Relaxed structures: I4/mmm TaNi2(110) on P63mc ZnS(0001)A [4H polytype]

3 cells of TaNi2(110) on 4 of ZnS(0001)A, with [3-31] along [11-20]; the film is strained by −1.1% and −2.8% in the plane and +1.4% along its normal. The learned potential PET-MAD placed the film on the substrate, for up to three pairs of terminations. DFT then relaxed up to 6 Å on each side of the interface, with the rest of the substrate held and the rest of the film rigid, and the same atoms of each slab alone.

The interface (36 Ni, 32 S, 18 Ta and 32 Zn atoms), relaxed in r2SCAN+rVV10:
118
Lattice="7.5918 0 0 -3.7959 6.5747 0 0 0 50.4" pbc="T T F"
S 3.794 2.159 6.955
S -1.864 5.505 6.957
S 1.863 5.505 6.957
Zn 3.795 0.009 7.834
Zn 2.279 3.515 7.89
Zn 5.309 3.516 7.888
Zn 3.794 6.139 7.889
S -0.002 0.02 10.153
S 3.795 0.003 10.18
S -1.886 3.282 10.153
S 1.881 3.282 10.152
Zn 1.915 1.089 10.938
Zn 5.675 1.089 10.937
Zn -0.002 4.406 10.937
Zn 3.793 4.386 10.95
S 1.898 1.096 13.27
S 5.694 1.096 13.27
S 0 4.383 13.27
S 3.796 4.383 13.27
Zn 0 0 14.049
Zn 3.796 0 14.049
Zn -1.898 3.287 14.049
Zn 1.898 3.287 14.049
S 0 0 16.373
S 3.796 0 16.373
S -1.898 3.287 16.373
S 1.898 3.287 16.373
Zn 0 2.192 17.152
Zn 3.796 2.192 17.152
Zn -1.898 5.479 17.152
Zn 1.898 5.479 17.152
S 0 2.192 19.482
S 3.796 2.192 19.482
S -1.898 5.479 19.482
S 1.898 5.479 19.482
Zn 0 0 20.262
Zn 3.796 0 20.262
Zn -1.898 3.287 20.262
Zn 1.898 3.287 20.262
S 0 0 22.585
S 3.796 0 22.585
S -1.898 3.287 22.585
S 1.898 3.287 22.585
Zn 1.898 1.096 23.364
Zn 5.694 1.096 23.364
Zn 0 4.383 23.364
Zn 3.796 4.383 23.364
S 3.74 4.347 25.65
S 1.921 1.075 25.71
S 5.754 1.127 25.691
S -0.003 4.409 25.71
Zn 3.866 0.037 26.492
Zn 1.873 3.27 26.484
Zn 5.647 3.344 26.452
Zn 3.825 6.501 26.451
S 3.989 0.103 28.806
Zn -0.2 2.069 28.817
S 5.543 3.438 28.752
S 3.857 6.358 28.751
S 1.8 3.223 28.865
Zn -1.604 5.642 29.805
Zn 3.678 2.195 29.936
Zn 1.852 5.362 29.936
S -0.816 1.712 31.045
Ta 1.201 2.875 32.002
Ni 2.403 0.601 32.078
Ni -0.167 5.053 32.079
Ta 4.916 0.636 32.226
Ni 3.633 2.795 32.352
Ta -2.73 4.988 32.362
Ni 2.349 5.021 32.353
Ni -0.029 0.58 32.64
Ni -1.402 2.957 32.642
Ni 1.761 1.745 34.243
Ni 0.503 3.925 34.242
Ta -0.771 6.119 34.385
Ni 4.32 1.736 34.492
Ta 3.02 3.924 34.541
Ni 1.775 6.144 34.491
Ta -0.734 1.757 34.699
Ni -2.032 3.949 34.701
Ni -3.281 6.112 34.7
Ni 2.405 0.673 36.621
Ni -0.103 5.017 36.62
Ta 1.171 2.856 36.736
Ta 4.916 0.636 36.769
Ni 3.697 2.841 36.786
Ta -2.627 5.047 36.844
Ni 2.419 5.051 36.787
Ni -0.106 0.655 36.879
Ni -1.375 2.85 36.879
Ni 1.786 1.748 39.032
Ta -0.743 1.751 39.032
Ni 4.321 1.754 39.032
Ni -2.01 3.939 39.032
Ni 0.525 3.946 39.032
Ta 3.053 3.943 39.032
Ni -3.271 6.137 39.032
Ta -0.743 6.134 39.032
Ni 1.786 6.131 39.032
Ni 2.421 0.637 41.288
Ni -0.126 0.666 41.294
Ta 4.946 0.653 41.256
Ni -1.375 2.829 41.288
Ta 1.15 2.845 41.256
Ni 3.67 2.857 41.294
Ta -2.646 5.037 41.256
Ni -0.126 5.049 41.294
Ni 2.421 5.021 41.288
Ni 4.327 1.736 43.418
Ni 1.78 1.766 43.416
Ni 0.531 3.928 43.418
Ni -2.015 3.958 43.416
Ni -3.265 6.12 43.418
Ni 1.78 6.149 43.416
Ta -0.744 1.753 43.492
Ta 3.052 3.945 43.492
Ta -0.744 6.136 43.492

The strained slab of I4/mmm TaNi2(110) alone (36 Ni and 18 Ta atoms), relaxed in r2SCAN+rVV10:
54
Lattice="7.5918 0 0 -3.7959 6.5747 0 0 0 25.6" pbc="T T F"
Ta -0.654 1.823 7.165
Ta 3.142 4.014 7.165
Ta -0.654 6.206 7.165
Ni 1.871 1.83 7.295
Ni 4.412 1.814 7.294
Ni -1.925 4.021 7.295
Ni 0.616 4.006 7.294
Ni -3.18 6.197 7.294
Ni 1.871 6.213 7.295
Ni -0.03 0.747 9.405
Ni 2.523 0.71 9.406
Ta 5.042 0.728 9.428
Ni -1.273 2.901 9.406
Ta 1.246 2.919 9.428
Ni 3.766 2.938 9.405
Ta -2.55 5.111 9.428
Ni -0.03 5.13 9.405
Ni 2.523 5.093 9.406
Ta -0.652 1.823 11.672
Ni 1.881 1.816 11.672
Ni 4.404 1.829 11.672
Ni -1.914 4.008 11.672
Ni 0.608 4.021 11.672
Ta 3.144 4.014 11.672
Ni -3.187 6.212 11.672
Ta -0.652 6.206 11.672
Ni 1.882 6.2 11.672
Ni -0.02 0.724 13.918
Ni 2.515 0.731 13.918
Ta 5.043 0.728 13.918
Ni -1.281 2.922 13.918
Ta 1.247 2.919 13.918
Ni 3.776 2.916 13.918
Ta -2.549 5.111 13.918
Ni -0.02 5.107 13.918
Ni 2.515 5.114 13.918
Ta -0.656 1.822 16.142
Ta 3.14 4.013 16.142
Ta -0.656 6.205 16.142
Ni 1.864 1.834 16.18
Ni 4.411 1.806 16.174
Ni -1.932 4.026 16.18
Ni 0.615 3.997 16.174
Ni -3.181 6.189 16.174
Ni 1.864 6.217 16.18
Ni -0.025 0.743 18.302
Ni 2.521 0.713 18.304
Ni -1.275 2.905 18.304
Ni 3.77 2.935 18.302
Ni -0.026 5.126 18.302
Ni 2.521 5.096 18.304
Ta 5.042 0.73 18.378
Ta 1.246 2.921 18.378
Ta -2.55 5.113 18.378

The interface (36 Ni, 32 S, 18 Ta and 32 Zn atoms), relaxed in r2SCAN+rVV10:
118
Lattice="7.5918 0 0 -3.7959 6.5747 0 0 0 50.4" pbc="T T F"
S -1.9 3.336 6.959
S -3.764 6.56 6.958
S -0.039 6.561 6.96
Zn -1.901 5.486 7.847
Zn -0.384 1.977 7.888
Zn 4.178 1.977 7.889
Zn 1.894 5.923 7.891
S 0.001 2.197 10.16
S 3.793 2.196 10.16
S -1.899 5.483 10.201
S 1.897 5.48 10.162
Zn 1.897 3.291 10.938
Zn -1.899 3.304 10.953
Zn -3.784 6.572 10.953
Zn -0.013 6.571 10.953
S 0 0 13.276
S 3.796 0 13.276
S -1.898 3.287 13.276
S 1.898 3.287 13.276
Zn 1.898 1.096 14.056
Zn 5.694 1.096 14.056
Zn 0 4.383 14.056
Zn 3.796 4.383 14.056
S 1.898 1.096 16.386
S 5.694 1.096 16.386
S 0 4.383 16.386
S 3.796 4.383 16.386
Zn 0 0 17.166
Zn 3.796 0 17.166
Zn -1.898 3.287 17.166
Zn 1.898 3.287 17.166
S 0 0 19.489
S 3.796 0 19.489
S -1.898 3.287 19.489
S 1.898 3.287 19.489
Zn 0 2.192 20.268
Zn 3.796 2.192 20.268
Zn -1.898 5.479 20.268
Zn 1.898 5.479 20.268
S 0 2.192 22.599
S 3.796 2.192 22.599
S -1.898 5.479 22.599
S 1.898 5.479 22.599
Zn 0 0 23.378
Zn 3.796 0 23.378
Zn -1.898 3.287 23.378
Zn 1.898 3.287 23.378
S 3.878 0.049 25.67
S -1.912 3.313 25.69
S 1.867 3.271 25.748
S -3.782 6.551 25.69
Zn 1.937 1.002 26.464
Zn 5.77 1.141 26.504
Zn 3.791 4.382 26.505
Zn -0.063 4.466 26.463
S 1.971 0.883 28.765
S 5.908 1.222 28.8
Zn 1.695 3.174 28.766
S -0.152 4.559 28.764
S 3.703 4.333 28.901
Zn 4.116 0.189 29.811
Zn 5.6 3.308 29.953
Zn 3.766 6.489 29.954
S 1.137 2.855 31.037
Ta 3.166 4.026 31.972
Ni 4.37 1.752 32.062
Ni 1.799 6.205 32.063
Ta -0.709 1.788 32.243
Ni -1.995 3.946 32.363
Ta -0.766 6.139 32.369
Ni -3.28 6.171 32.365
Ni 1.942 1.736 32.636
Ni 0.569 4.11 32.637
Ni 3.727 2.896 34.228
Ni 2.468 5.077 34.226
Ta 4.99 0.697 34.382
Ni -0.056 0.72 34.505
Ni -1.307 2.889 34.505
Ta -2.611 5.074 34.545
Ni 2.479 0.69 34.699
Ta 1.236 2.911 34.696
Ni -0.065 5.101 34.699
Ni 4.376 1.829 36.613
Ni 1.868 6.172 36.612
Ta 3.14 4.01 36.733
Ta -0.706 1.791 36.773
Ni -1.925 3.998 36.791
Ni -3.202 6.206 36.793
Ta -0.656 6.202 36.843
Ni 1.865 1.811 36.878
Ni 0.596 4.005 36.878
Ni -0.041 0.711 39.033
Ni 2.494 0.717 39.032
Ta 5.022 0.714 39.032
Ni -1.302 2.909 39.032
Ta 1.226 2.906 39.032
Ni 3.755 2.902 39.033
Ta -2.57 5.097 39.032
Ni -0.041 5.094 39.033
Ni 2.494 5.1 39.032
Ta -0.677 1.808 41.256
Ni 1.843 1.82 41.295
Ni 4.39 1.792 41.288
Ni -1.953 4.012 41.295
Ni 0.594 3.984 41.288
Ta 3.119 3.999 41.256
Ni -3.202 6.175 41.288
Ta -0.677 6.191 41.256
Ni 1.843 6.203 41.295
Ni -0.047 0.729 43.417
Ni 2.5 0.699 43.419
Ni -1.296 2.891 43.419
Ni 3.749 2.921 43.417
Ni -0.047 5.112 43.417
Ni 2.5 5.082 43.419
Ta 5.021 0.716 43.493
Ta 1.225 2.908 43.493
Ta -2.571 5.099 43.493
